Relaxed crystal structures

Sc2PTe (R-3m), relaxed in r2SCAN:
{"group": "R-3m", "cell": {"a": 3.902, "c": 19.936}, "sites": [["Sc", "6c", 0, 0, 0.2646], ["P", "3a", 0, 0, 0], ["Te", "3b", 0, 0, 0.5]]}

Th2BiP (R-3m), relaxed in r2SCAN:
{"group": "R-3m", "cell": {"a": 4.307, "c": 21.965}, "sites": [["Th", "6c", 0, 0, 0.2361], ["Bi", "3a", 0, 0, 0], ["P", "3b", 0, 0, 0.5]]}

AgSn2P (R-3m), relaxed in r2SCAN:
{"group": "R-3m", "cell": {"a": 3.784, "c": 21.643}, "sites": [["Ag", "3a", 0, 0, 0], ["Sn", "6c", 0, 0, 0.2438], ["P", "3b", 0, 0, 0.5]]}

Sc2SbP (R-3m), relaxed in r2SCAN:
{"group": "R-3m", "cell": {"a": 3.913, "c": 19.793}, "sites": [["Sc", "6c", 0, 0, 0.2403], ["Sb", "3a", 0, 0, 0], ["P", "3b", 0, 0, 0.5]]}

Th2SbP (R-3m), relaxed in PBEsol:
{"group": "R-3m", "cell": {"a": 4.229, "c": 21.391}, "sites": [["Th", "6c", 0, 0, 0.2386], ["Sb", "3a", 0, 0, 0], ["P", "3b", 0, 0, 0.5]]}
